Relaxed structures: Pbam PbZrO3(001) on P4/nmm ThOSe(001)

1 cell of PbZrO3(001) on 4 of ThOSe(001), with [100] along [110]; the film is strained by −3.1% and −3.4% in the plane and +2.8% along its normal. The learned potential PET-MAD placed the film on the substrate, for up to three pairs of terminations. DFT then relaxed up to 6 Å on each side of the interface, with the rest of the substrate held and the rest of the film rigid, and the same atoms of each slab alone.

The interface (104 O, 24 Pb, 32 Se, 32 Th and 24 Zr atoms), relaxed in r2SCAN+rVV10:
216
Lattice="4.0301 4.0301 0 -8.0601 8.0601 0 0 0 67.2" pbc="T T F"
Se -2.018 4.033 7.366
Se 2.012 4.033 7.366
Se -6.048 8.063 7.366
Se -2.018 8.063 7.366
Th 0 2.014 8.65
Th -4.03 6.044 8.65
Th 0 6.044 8.65
Th -4.03 10.074 8.65
O -2.012 2.016 9.945
O -4.027 4.029 9.944
O 0.004 4.029 9.944
O -6.042 6.046 9.945
O -2.012 6.046 9.945
O -8.057 8.059 9.944
O -4.027 8.059 9.944
O -6.042 10.076 9.945
Th -2.015 4.032 11.267
Th 2.015 4.032 11.267
Th -6.045 8.062 11.267
Th -2.015 8.062 11.267
Se 0 2.015 12.474
Se -4.03 6.045 12.474
Se 0 6.045 12.474
Se -4.03 10.075 12.474
Se -2.015 4.03 14.416
Se 2.015 4.03 14.416
Se -6.045 8.06 14.416
Se -2.015 8.06 14.416
Th 0 2.015 15.64
Th -4.03 6.045 15.64
Th 0 6.045 15.64
Th -4.03 10.075 15.64
O 0 0 16.966
O -2.015 2.015 16.966
O 2.015 2.015 16.966
O -4.03 4.03 16.966
O 0 4.03 16.966
O -6.045 6.045 16.966
O -2.015 6.045 16.966
O -4.03 8.06 16.966
Th -2.015 4.03 18.292
Th 2.015 4.03 18.292
Th -6.045 8.06 18.292
Th -2.015 8.06 18.292
Se 0 2.015 19.516
Se -4.03 6.045 19.516
Se 0 6.045 19.516
Se -4.03 10.075 19.516
Se -2.015 4.03 21.458
Se 2.015 4.03 21.458
Se -6.045 8.06 21.458
Se -2.015 8.06 21.458
Th 0 2.015 22.681
Th -4.03 6.045 22.681
Th 0 6.045 22.681
Th -4.03 10.075 22.681
O 0 0 24.008
O -2.015 2.015 24.008
O 2.015 2.015 24.008
O -4.03 4.03 24.008
O 0 4.03 24.008
O -6.045 6.045 24.008
O -2.015 6.045 24.008
O -4.03 8.06 24.008
Th -2.015 4.03 25.334
Th 2.015 4.03 25.334
Th -6.045 8.06 25.334
Th -2.015 8.06 25.334
Se 0 2.015 26.557
Se -4.03 6.045 26.557
Se 0 6.045 26.557
Se -4.03 10.075 26.557
Se -2.015 4.03 28.499
Se 2.015 4.03 28.499
Se -6.045 8.06 28.499
Se -2.015 8.06 28.499
Th 0.002 2.014 29.711
Th -4.044 6.046 29.731
Th -0.002 6.049 29.711
Th -4.029 10.062 29.728
O -2.009 2.018 31.008
O 0.002 4.039 31.009
O -4.04 8.05 31.049
O -0.01 8.062 31.047
O -6.044 10.068 31.045
O -2.028 10.066 31.046
O -2.023 6.048 31.056
O -4.029 12.084 31.053
Th -2.018 4.024 32.337
Th 2.01 4.027 32.342
Th -6.065 8.05 32.382
Th -2.026 8.038 32.396
Se -0.031 2.077 33.549
Se -4.09 6.048 33.598
Se 0.063 6.018 33.553
Se -4.026 10.027 33.604
O -1.825 6.758 35.92
O -7.425 8.324 35.978
O 2.193 2.683 36.307
O -3.435 4.282 36.347
Zr 0.199 2.182 36.496
Zr -3.723 6.278 36.53
Zr 0.082 6.322 36.49
Zr -3.879 10.452 36.534
O -1.877 1.913 36.589
O -0.183 4.247 36.588
O -5.777 6.236 36.786
O -3.912 8.398 36.803
Pb -1.798 4.178 38.394
Pb 2.088 4.334 38.392
Pb -5.827 8.204 38.424
Pb -1.945 8.366 38.436
O 0.252 1.919 38.485
O -3.366 6.147 38.508
O -0.189 6.361 38.48
O -4.014 10.804 38.511
O -5.846 6.461 40.221
O -3.691 8.338 40.227
O -1.883 1.966 40.336
O -0.125 4.24 40.362
Zr 0.154 2.269 40.621
Zr -3.855 6.284 40.619
Zr 0.175 6.275 40.615
Zr -3.873 10.327 40.625
O 2.177 2.242 40.795
O -3.872 4.271 40.782
O 0.162 0.247 41.062
O -1.846 6.295 41.058
O -0.175 2.451 42.707
Pb -1.752 4.431 42.709
Pb 2.343 4.394 42.709
O 0.367 5.99 42.707
O -4.061 6.601 42.707
Pb -1.935 8.142 42.708
Pb -6.036 8.19 42.706
O -3.52 10.131 42.708
O 0.168 0.247 44.355
O -1.846 6.298 44.358
O 2.184 2.258 44.636
O -3.858 4.277 44.656
Zr 0.174 2.27 44.806
Zr -3.869 6.293 44.805
Zr 0.178 6.289 44.804
Zr -3.866 10.314 44.805
O -1.881 1.971 45.09
O -0.127 4.24 45.08
O -5.842 6.576 45.094
O -3.578 8.344 45.089
O 0.226 1.814 46.917
Pb -1.742 4.369 46.919
Pb 2.272 4.402 46.919
O -3.407 6.242 46.918
O -0.284 6.335 46.917
Pb -5.96 8.18 46.916
Pb -1.949 8.206 46.916
O -3.923 10.777 46.917
O -1.881 1.971 48.745
O -5.842 6.585 48.744
O -3.571 8.344 48.746
O -0.125 4.241 48.756
Zr 0.174 2.27 49.028
Zr -3.87 6.294 49.032
Zr 0.178 6.29 49.03
Zr -3.865 10.314 49.031
O 2.184 2.252 49.2
O -3.861 4.277 49.179
O 0.162 0.247 49.481
O -1.846 6.295 49.477
O -0.175 2.451 51.127
Pb -1.752 4.431 51.129
Pb 2.343 4.394 51.128
O 0.367 5.99 51.127
O -4.061 6.601 51.127
Pb -1.935 8.142 51.127
Pb -6.036 8.19 51.126
O -3.52 10.131 51.127
O 0.168 0.247 52.775
O -1.846 6.298 52.777
O 2.184 2.258 53.055
O -3.858 4.277 53.075
Zr 0.174 2.27 53.226
Zr -3.869 6.293 53.225
Zr 0.178 6.289 53.223
Zr -3.866 10.314 53.224
O -1.881 1.971 53.51
O -0.127 4.24 53.499
O -5.842 6.576 53.514
O -3.578 8.344 53.508
O 0.298 1.73 55.303
Pb -1.75 4.361 55.321
Pb 2.269 4.381 55.324
O -0.363 6.415 55.305
Pb -5.921 8.193 55.338
Pb -1.957 8.259 55.336
O -3.515 6.301 55.395
O -3.855 10.669 55.394
O -1.921 2.31 56.831
O 0.221 4.203 56.832
Zr 0.141 2.269 57.371
Zr 0.173 6.264 57.371
O -5.861 6.875 57.376
O -3.278 8.322 57.377
Zr -3.862 6.21 57.492
Zr -3.946 10.323 57.492
O -0.284 8.255 57.645
O -5.928 9.873 57.646
O 3.658 4.273 57.915
O -1.851 5.747 57.911
O -0.471 2.666 59.342
O 0.568 5.652 59.343
O -4.051 6.753 59.501
Pb -5.951 7.94 59.52
Pb -2.209 8.235 59.514
O -3.396 10.134 59.5
Pb -1.379 4.635 59.869
Pb 2.54 4.749 59.869

The strained slab of Pbam PbZrO3(001) alone (72 O, 24 Pb and 24 Zr atoms), relaxed in r2SCAN+rVV10:
120
Lattice="4.0301 4.0301 0 -8.0601 8.0601 0 0 0 38.4" pbc="T T F"
O -1.857 6.443 7.166
O -7.745 8.302 7.168
Zr 0.147 2.118 7.847
O 2.164 2.418 7.774
O -3.712 4.261 7.779
Zr 0.019 6.274 7.845
Zr -3.726 6.279 7.877
Zr -3.881 10.463 7.879
O -1.95 1.957 7.961
O -0.142 4.178 7.958
O -5.789 6.384 8.092
O -3.773 8.399 8.092
Pb -1.824 4.155 9.718
Pb 2.059 4.307 9.721
O 0.183 1.823 9.824
O -3.368 6.191 9.841
O -0.278 6.309 9.822
Pb -5.801 8.23 9.761
Pb -1.928 8.389 9.757
O -3.968 10.821 9.844
O -5.847 6.519 11.583
O -3.644 8.342 11.582
O -1.911 1.942 11.669
O -0.158 4.219 11.684
Zr 0.133 2.249 11.949
Zr 0.15 6.261 11.944
Zr -3.861 6.284 11.952
Zr -3.876 10.325 11.956
O 2.164 2.232 12.083
O -3.889 4.264 12.079
O 0.148 0.238 12.398
O -1.86 6.286 12.394
O -0.189 2.442 14.044
Pb -1.766 4.422 14.045
Pb 2.329 4.385 14.045
O 0.353 5.981 14.044
O -4.076 6.592 14.044
Pb -1.949 8.133 14.044
Pb -6.05 8.181 14.043
O -3.535 10.122 14.044
O 0.154 0.238 15.691
O -1.861 6.289 15.694
O 2.169 2.249 15.972
O -3.873 4.268 15.992
Zr 0.16 2.261 16.142
Zr -3.883 6.284 16.142
Zr 0.164 6.28 16.14
Zr -3.88 10.305 16.141
O -1.895 1.962 16.426
O -0.142 4.231 16.416
O -5.856 6.567 16.431
O -3.592 8.335 16.425
O 0.212 1.805 18.253
Pb -1.756 4.36 18.256
Pb 2.257 4.393 18.255
O -3.422 6.233 18.254
O -0.299 6.326 18.254
Pb -5.974 8.171 18.252
Pb -1.964 8.197 18.252
O -3.938 10.768 18.254
O -1.895 1.962 20.082
O -0.139 4.232 20.092
O -5.856 6.576 20.081
O -3.586 8.335 20.083
Zr 0.16 2.261 20.365
Zr -3.884 6.285 20.368
Zr 0.164 6.281 20.367
Zr -3.879 10.305 20.367
O 2.17 2.243 20.537
O -3.875 4.269 20.515
O 0.148 0.238 20.818
O -1.86 6.286 20.814
O -0.189 2.442 22.463
Pb -1.766 4.422 22.465
Pb 2.329 4.385 22.465
O 0.353 5.981 22.463
O -4.076 6.592 22.463
Pb -1.949 8.133 22.464
Pb -6.05 8.181 22.462
O -3.535 10.122 22.464
O 0.154 0.238 24.111
O -1.861 6.289 24.114
O 2.169 2.249 24.392
O -3.873 4.268 24.412
Zr 0.16 2.261 24.562
Zr -3.883 6.284 24.561
Zr 0.164 6.28 24.56
Zr -3.88 10.305 24.561
O -1.895 1.962 24.846
O -0.142 4.231 24.836
O -3.592 8.335 24.845
O -5.856 6.567 24.851
O 0.283 1.721 26.64
O -0.377 6.406 26.641
Pb -1.764 4.352 26.657
Pb 2.255 4.372 26.66
O -3.529 6.292 26.732
Pb -5.935 8.184 26.675
Pb -1.971 8.251 26.672
O -3.87 10.661 26.73
O -1.935 2.301 28.168
O 0.207 4.194 28.168
Zr 0.127 2.26 28.707
Zr 0.159 6.255 28.708
O -5.875 6.866 28.712
O -3.292 8.313 28.714
Zr -3.876 6.201 28.829
Zr -3.96 10.314 28.828
O -0.298 8.246 28.981
O -5.942 9.864 28.982
O -1.865 5.738 29.247
O 3.644 4.264 29.251
O -0.485 2.657 30.678
O 0.554 5.643 30.679
O -4.065 6.744 30.838
O -3.41 10.125 30.837
Pb -5.966 7.931 30.856
Pb -2.223 8.226 30.851
Pb -1.394 4.626 31.205
Pb 2.526 4.74 31.206

The interface (104 O, 24 Pb, 32 Se, 32 Th and 24 Zr atoms), relaxed in r2SCAN+rVV10:
216
Lattice="4.0301 4.0301 0 -8.0601 8.0601 0 0 0 64.8" pbc="T T F"
Se -2.018 4.033 6.537
Se 2.012 4.033 6.537
Se -6.048 8.063 6.537
Se -2.018 8.063 6.537
Th 0 2.014 7.821
Th -4.03 6.044 7.821
Th 0 6.044 7.821
Th -4.03 10.074 7.821
O -2.012 2.016 9.116
O -4.027 4.029 9.115
O 0.004 4.029 9.115
O -6.042 6.046 9.116
O -2.012 6.046 9.116
O -8.057 8.059 9.115
O -4.027 8.059 9.115
O -6.042 10.076 9.116
Th -2.015 4.032 10.438
Th 2.015 4.032 10.438
Th -6.045 8.062 10.438
Th -2.015 8.062 10.438
Se 0 2.015 11.646
Se -4.03 6.045 11.646
Se 0 6.045 11.646
Se -4.03 10.075 11.646
Se -2.015 4.03 13.588
Se 2.015 4.03 13.588
Se -6.045 8.06 13.588
Se -2.015 8.06 13.588
Th 0 2.015 14.811
Th -4.03 6.045 14.811
Th 0 6.045 14.811
Th -4.03 10.075 14.811
O 0 0 16.137
O -2.015 2.015 16.137
O 2.015 2.015 16.137
O -4.03 4.03 16.137
O 0 4.03 16.137
O -6.045 6.045 16.137
O -2.015 6.045 16.137
O -4.03 8.06 16.137
Th -2.015 4.03 17.463
Th 2.015 4.03 17.463
Th -6.045 8.06 17.463
Th -2.015 8.06 17.463
Se 0 2.015 18.687
Se -4.03 6.045 18.687
Se 0 6.045 18.687
Se -4.03 10.075 18.687
Se -2.015 4.03 20.629
Se 2.015 4.03 20.629
Se -6.045 8.06 20.629
Se -2.015 8.06 20.629
Th 0 2.015 21.853
Th -4.03 6.045 21.853
Th 0 6.045 21.853
Th -4.03 10.075 21.853
O 0 0 23.179
O -2.015 2.015 23.179
O 2.015 2.015 23.179
O -4.03 4.03 23.179
O 0 4.03 23.179
O -6.045 6.045 23.179
O -2.015 6.045 23.179
O -4.03 8.06 23.179
Th -2.015 4.03 24.505
Th 2.015 4.03 24.505
Th -6.045 8.06 24.505
Th -2.015 8.06 24.505
Se 0 2.015 25.729
Se -4.03 6.045 25.729
Se 0 6.045 25.729
Se -4.03 10.075 25.729
Se -2.015 4.03 27.671
Se 2.015 4.03 27.671
Se -6.045 8.06 27.671
Se -2.015 8.06 27.671
Th 0.015 1.999 28.891
Th 0.002 6.045 28.855
Th -4.042 6.061 28.894
Th -4.028 10.075 28.925
O 0.003 0.004 30.212
O 2.01 2.013 30.247
O 0.001 4.034 30.177
O -6.038 6.049 30.244
O -2.002 6.048 30.199
O 2.009 6.041 30.2
O -4.03 8.06 30.211
O 0.003 8.053 30.175
Th -2.011 4.029 31.428
Th 2.011 4.035 31.564
Th -6.04 8.059 31.588
Th -2.003 8.054 31.566
Se -3.98 6.01 32.641
Se -0.044 2.05 32.657
Se 0.007 6.044 32.68
Se -4.026 10.079 32.656
O 2.014 3.998 34.24
O -2.001 8.079 34.222
O -6.019 8.049 34.254
O -1.973 4.026 34.675
Zr -6.008 6.025 34.944
Zr -1.963 1.983 35.013
Zr 2.028 2.04 34.958
Zr -1.992 6.081 35.012
O 0.059 1.892 35.516
O -4.021 6.015 35.488
O -4.008 10.039 35.53
O 0.039 6.051 35.578
O 2.038 2.456 37.089
Pb 3.96 4.019 37.145
Pb -4.065 4.073 37.058
Pb 0.091 4.094 37.141
O 2.092 5.59 37.092
O -2.024 6.507 37.082
Pb -3.928 8.184 37.117
O -1.985 9.65 37.07
O -2.273 4.044 38.825
O -3.981 9.642 39.008
O 0.072 5.653 39.118
O -6.353 8.089 39.08
Zr -1.971 2.067 39.208
Zr -6.001 6.076 39.191
Zr -1.942 6.075 39.19
Zr -5.971 10.103 39.206
O 0.084 2.468 39.345
O 2.554 4.08 39.407
O -3.99 6.271 39.395
O -1.693 8.058 39.511
O -1.997 2.526 41.293
Pb -0.004 3.959 41.292
Pb -3.863 4.211 41.294
O -1.878 5.653 41.293
Pb -3.846 8.209 41.295
O -5.511 10.082 41.293
O -2.388 10.175 41.293
Pb -4.054 12.045 41.292
O 0.114 2.364 43.12
O 2.385 4.123 43.122
O -3.985 5.81 43.121
O -2.229 8.08 43.132
Zr -1.939 2.063 43.406
Zr -5.956 6.099 43.406
Zr -1.93 6.109 43.404
Zr -5.974 10.133 43.408
O 0.08 6.092 43.576
O -5.965 8.117 43.554
O -1.942 4.086 43.857
O -3.95 10.134 43.853
O -1.594 1.88 45.503
O 1.894 2.38 45.503
Pb -0.08 3.969 45.501
Pb -3.791 4.204 45.504
O -5.767 5.799 45.503
O -2.279 6.291 45.503
Pb -3.856 8.271 45.504
Pb -4.039 11.982 45.503
O -1.936 4.087 47.15
O -3.95 10.138 47.153
O 0.079 6.097 47.431
O -5.963 8.116 47.451
Zr -1.94 2.063 47.6
Zr -5.956 6.098 47.599
Zr -1.93 6.11 47.601
Zr -5.973 10.133 47.6
O 0.114 2.355 47.89
O 2.378 4.123 47.884
O -3.985 5.81 47.885
O -2.232 8.079 47.875
O -1.997 2.526 49.713
Pb -0.004 3.959 49.711
Pb -3.863 4.211 49.714
O -1.878 5.653 49.712
Pb -3.846 8.209 49.715
O -5.511 10.082 49.713
O -2.388 10.175 49.713
Pb -4.054 12.045 49.711
O 0.114 2.364 51.54
O 2.385 4.123 51.541
O -3.985 5.81 51.54
O -2.229 8.08 51.551
Zr -1.939 2.063 51.826
Zr -5.956 6.099 51.826
Zr -1.93 6.109 51.824
Zr -5.974 10.133 51.827
O 0.08 6.092 51.996
O -5.965 8.117 51.974
O -1.942 4.086 52.277
O -3.95 10.134 52.273
O -1.619 1.83 53.919
O 1.853 2.374 53.919
Pb -0.071 4.013 53.902
Pb -3.806 4.157 53.901
O -5.722 5.804 53.919
O -2.253 6.338 53.919
Pb -3.886 8.258 53.902
Pb -4.015 12.001 53.901
O -1.938 4.085 55.405
O -3.951 10.135 55.406
O 0.079 6.092 55.902
O -5.96 8.117 55.917
Zr -1.918 2.083 56.014
Zr -5.979 6.08 56.015
Zr -1.957 6.088 56.014
Zr -5.953 10.154 56.017
O 0.151 2.604 56.368
O 2.627 4.158 56.368
O -4.024 5.563 56.369
O -2.473 8.043 56.36
O -2.076 2.69 58.027
O -1.799 5.485 58.027
O -5.351 9.999 58.032
O -2.557 10.258 58.028
Pb -0.195 3.905 58.271
Pb -3.679 4.273 58.278
Pb -3.781 8.383 58.263
Pb -4.128 11.871 58.273

The strained slab of Pbam PbZrO3(001) alone (72 O, 24 Pb and 24 Zr atoms), relaxed in r2SCAN+rVV10:
120
Lattice="4.0301 4.0301 0 -8.0601 8.0601 0 0 0 38.4" pbc="T T F"
O -3.922 6.043 7.26
O 2.335 4.103 7.372
O 0.055 2.368 7.816
O -5.952 8.204 7.809
O -2.033 8.169 7.803
Zr 2.076 2.168 7.925
O 0.007 5.935 7.852
Zr 2.065 5.994 7.942
Zr -5.793 6.141 7.927
Zr -2.04 6.179 7.931
O -3.881 10.222 8.244
O -2.099 4.056 8.268
Pb -0.095 4.059 9.669
Pb -7.925 8 9.741
O 1.963 2.412 9.911
O 2.177 5.735 9.916
O -5.553 6.088 9.913
O -2.329 6.27 9.922
Pb -3.873 8.313 9.893
Pb -3.793 4.103 9.955
O -1.895 4.085 11.512
O -3.893 10.362 11.521
O 0.064 6.228 11.925
O -5.696 8.163 11.94
Zr -1.929 2.065 12.031
Zr 2.122 2.123 12.013
Zr -5.941 6.149 12.04
Zr -1.939 6.1 12.036
O -2.327 8.108 12.145
O 0.129 2.236 12.286
O -3.982 5.729 12.33
O 2.252 4.137 12.449
O -1.986 2.524 14.121
Pb 0.008 3.957 14.119
Pb -3.852 4.209 14.122
O -1.867 5.651 14.12
Pb -3.835 8.207 14.123
O -5.5 10.079 14.121
O -2.377 10.172 14.121
Pb -4.042 12.043 14.119
O 0.125 2.362 15.948
O 2.396 4.121 15.95
O -3.974 5.808 15.948
O -2.218 8.078 15.959
Zr -1.928 2.061 16.234
Zr -5.945 6.097 16.234
Zr -1.919 6.107 16.232
Zr -5.963 10.131 16.235
O 0.091 6.09 16.404
O -5.954 8.115 16.382
O -1.931 4.084 16.685
O -3.939 10.132 16.681
O -1.583 1.878 18.331
O 1.906 2.378 18.33
Pb -0.069 3.967 18.329
Pb -3.78 4.201 18.331
O -5.756 5.797 18.33
O -2.268 6.288 18.33
Pb -3.845 8.268 18.332
Pb -4.028 11.979 18.331
O -1.925 4.085 19.978
O -3.939 10.136 19.981
O 0.09 6.095 20.259
O -5.951 8.114 20.279
Zr -1.929 2.061 20.428
Zr -5.945 6.096 20.427
Zr -1.919 6.107 20.429
Zr -5.962 10.13 20.428
O 0.126 2.353 20.717
O 2.389 4.121 20.712
O -3.974 5.808 20.713
O -2.22 8.077 20.703
O -1.986 2.524 22.54
Pb 0.008 3.957 22.539
Pb -3.852 4.209 22.542
O -1.867 5.651 22.54
Pb -3.835 8.207 22.542
O -5.5 10.079 22.541
O -2.377 10.172 22.54
Pb -4.042 12.043 22.539
O 0.125 2.362 24.367
O 2.396 4.121 24.369
O -3.974 5.808 24.368
O -2.218 8.078 24.379
Zr -1.928 2.061 24.654
Zr -5.945 6.097 24.653
Zr -1.919 6.107 24.651
Zr -5.963 10.131 24.655
O 0.091 6.09 24.823
O -5.954 8.115 24.802
O -1.931 4.084 25.105
O -3.939 10.132 25.1
O -1.608 1.828 26.747
O 1.864 2.372 26.746
Pb -0.06 4.011 26.73
Pb -3.795 4.155 26.729
O -5.711 5.802 26.747
O -2.242 6.336 26.747
Pb -3.875 8.255 26.73
Pb -4.004 11.999 26.728
O -1.927 4.082 28.233
O -3.94 10.132 28.234
O 0.09 6.09 28.73
O -5.949 8.114 28.745
Zr -1.907 2.081 28.842
Zr -5.968 6.078 28.842
Zr -1.946 6.086 28.841
Zr -5.942 10.152 28.844
O 0.162 2.602 29.195
O 2.638 4.156 29.195
O -4.013 5.561 29.197
O -2.462 8.041 29.188
O -2.065 2.688 30.855
O -1.788 5.483 30.855
O -5.34 9.997 30.859
O -2.546 10.256 30.855
Pb -0.184 3.902 31.099
Pb -3.668 4.27 31.105
Pb -3.77 8.38 31.09
Pb -4.117 11.869 31.1

The interface (104 O, 24 Pb, 32 Se, 32 Th and 24 Zr atoms), relaxed in r2SCAN+rVV10:
216
Lattice="4.0301 4.0301 0 -8.0601 8.0601 0 0 0 67.2" pbc="T T F"
Se -2.018 4.033 7.106
Se 2.012 4.033 7.106
Se -6.048 8.063 7.106
Se -2.018 8.063 7.106
Th 0 2.014 8.39
Th -4.03 6.044 8.39
Th 0 6.044 8.39
Th -4.03 10.074 8.39
O -2.012 2.016 9.685
O -4.027 4.029 9.684
O 0.004 4.029 9.684
O -6.042 6.046 9.685
O -2.012 6.046 9.685
O -8.057 8.059 9.684
O -4.027 8.059 9.684
O -6.042 10.076 9.685
Th -2.015 4.032 11.007
Th 2.015 4.032 11.007
Th -6.045 8.062 11.007
Th -2.015 8.062 11.007
Se 0 2.015 12.214
Se -4.03 6.045 12.214
Se 0 6.045 12.214
Se -4.03 10.075 12.214
Se -2.015 4.03 14.156
Se 2.015 4.03 14.156
Se -6.045 8.06 14.156
Se -2.015 8.06 14.156
Th 0 2.015 15.38
Th -4.03 6.045 15.38
Th 0 6.045 15.38
Th -4.03 10.075 15.38
O 0 0 16.706
O -2.015 2.015 16.706
O 2.015 2.015 16.706
O -4.03 4.03 16.706
O 0 4.03 16.706
O -6.045 6.045 16.706
O -2.015 6.045 16.706
O -4.03 8.06 16.706
Th -2.015 4.03 18.032
Th 2.015 4.03 18.032
Th -6.045 8.06 18.032
Th -2.015 8.06 18.032
Se 0 2.015 19.256
Se -4.03 6.045 19.256
Se 0 6.045 19.256
Se -4.03 10.075 19.256
Se -2.015 4.03 21.198
Se 2.015 4.03 21.198
Se -6.045 8.06 21.198
Se -2.015 8.06 21.198
Th 0 2.015 22.422
Th -4.03 6.045 22.422
Th 0 6.045 22.422
Th -4.03 10.075 22.422
O 0 0 23.748
O -2.015 2.015 23.748
O 2.015 2.015 23.748
O -4.03 4.03 23.748
O 0 4.03 23.748
O -6.045 6.045 23.748
O -2.015 6.045 23.748
O -4.03 8.06 23.748
Th -2.015 4.03 25.074
Th 2.015 4.03 25.074
Th -6.045 8.06 25.074
Th -2.015 8.06 25.074
Se 0 2.015 26.297
Se -4.03 6.045 26.297
Se 0 6.045 26.297
Se -4.03 10.075 26.297
Se -2.015 4.03 28.239
Se 2.015 4.03 28.239
Se -6.045 8.06 28.239
Se -2.015 8.06 28.239
Th 0.001 2.013 29.455
Th -4.031 6.046 29.454
Th 0 6.044 29.45
Th -4.03 10.075 29.457
O 0 -0.001 30.776
O 2.015 2.014 30.778
O 0.001 4.029 30.771
O -6.045 6.045 30.777
O -2.014 6.045 30.769
O 2.014 6.043 30.77
O -4.03 8.06 30.776
O 0 8.06 30.77
Th -2.015 4.029 32.078
Th 2.01 4.035 32.09
Th -6.045 8.059 32.088
Th -2.01 8.053 32.085
Se -0.01 2.016 33.391
Se -4.02 6.041 33.39
Se -0.001 6.044 33.391
Se -4.03 10.075 33.387
Pb -1.916 2.3 36.588
Pb -2.123 5.84 36.591
Pb -2.286 9.966 36.568
Pb -5.776 10.269 36.556
O -3.419 3.996 36.767
O -0.618 4.142 36.767
O -4.155 8.707 36.79
O -3.911 11.526 36.788
O -0.558 1.973 38.481
O 1.939 3.511 38.468
O -3.485 6.165 38.479
O -1.946 8.652 38.47
Zr -0.018 4.035 38.775
Zr -4.018 4.103 38.778
Zr 4.003 4.055 38.798
O -0.002 6.084 38.786
Zr -4.012 8.114 38.799
O -6.049 8.099 38.884
O -2.018 4.072 39.364
O -4.032 10.115 39.389
Pb -1.944 2.201 40.899
O 0.225 3.766 40.879
O 3.692 4.303 40.89
O -4.262 4.371 40.88
Pb -2.089 5.938 40.898
O -3.701 7.865 40.891
Pb -2.161 10.034 40.902
Pb -5.905 10.195 40.901
O -2.018 4.075 42.533
O -4.034 10.115 42.531
O -0.001 6.084 42.831
O -6.049 8.095 42.811
Zr 0.002 0.048 42.982
Zr -4.041 4.07 42.981
Zr 0.006 4.066 42.979
Zr -4.038 8.091 42.98
O -0.3 2.017 43.255
O 1.977 3.778 43.266
O -3.75 6.121 43.264
O -1.984 8.383 43.27
Pb -1.914 2.147 45.095
Pb 2.099 2.179 45.094
O -3.579 4.019 45.093
O -0.456 4.112 45.093
Pb -2.122 5.983 45.091
O -4.095 8.554 45.093
Pb -2.102 9.987 45.091
O -3.976 11.681 45.093
O -0.297 2.018 46.931
O 1.977 3.778 46.921
O -3.744 6.121 46.922
O -1.984 8.393 46.92
Zr 0.002 0.047 47.204
Zr -4.042 4.071 47.207
Zr 0.006 4.067 47.206
Zr -4.037 8.091 47.206
O -0.003 6.085 47.354
O -6.048 8.09 47.376
O -2.018 4.072 47.653
O -4.04 10.114 47.657
Pb -1.924 2.208 49.304
Pb 2.171 2.172 49.304
O 0.195 3.767 49.303
O 3.683 4.258 49.303
O -4.234 4.378 49.302
Pb -2.107 5.92 49.303
O -3.692 7.908 49.303
Pb -2.178 9.997 49.301
O -2.018 4.075 50.953
O -4.034 10.115 50.95
O -6.049 8.095 51.231
O -0.001 6.084 51.251
Zr 0.002 0.048 51.401
Zr -4.041 4.07 51.4
Zr 0.006 4.066 51.399
Zr -4.038 8.091 51.4
O -0.3 2.017 51.675
O 1.977 3.778 51.685
O -3.75 6.121 51.684
O -1.984 8.383 51.69
Pb -1.914 2.147 53.515
Pb 2.099 2.179 53.514
O -3.579 4.019 53.513
O -0.456 4.112 53.513
Pb -2.122 5.983 53.511
O -4.095 8.554 53.513
Pb -2.102 9.987 53.511
O -3.976 11.681 53.512
O 1.977 3.778 55.34
O -3.744 6.121 55.341
O -1.984 8.393 55.34
O -0.297 2.018 55.351
Zr -0.007 0.046 55.614
Zr -4.04 4.076 55.62
Zr 0.004 4.063 55.621
Zr -4.031 8.094 55.614
O -0.004 6.085 55.689
O -6.049 8.092 55.723
O -2.019 4.07 56.16
O -4.039 10.114 56.163
O -0.206 0.308 57.726
O 0.271 3.88 57.726
O -3.829 7.827 57.724
O -0.276 8.292 57.726
Pb -2.004 2.241 57.837
Pb -2.033 5.894 57.836
Pb -5.861 10.128 57.834
Pb -2.213 10.1 57.826
O -2.017 4.069 59.338
O -4.034 10.113 59.334
Zr -0.035 0.149 59.712
Zr 0.108 4.04 59.714
Zr -4.003 7.987 59.711
Zr -0.118 8.13 59.715
O -0.002 6.085 59.842
O -6.047 8.096 59.833
O -0.253 2.082 60.096
O 2.04 3.814 60.102
O -3.78 6.053 60.097
O -2.047 8.348 60.108
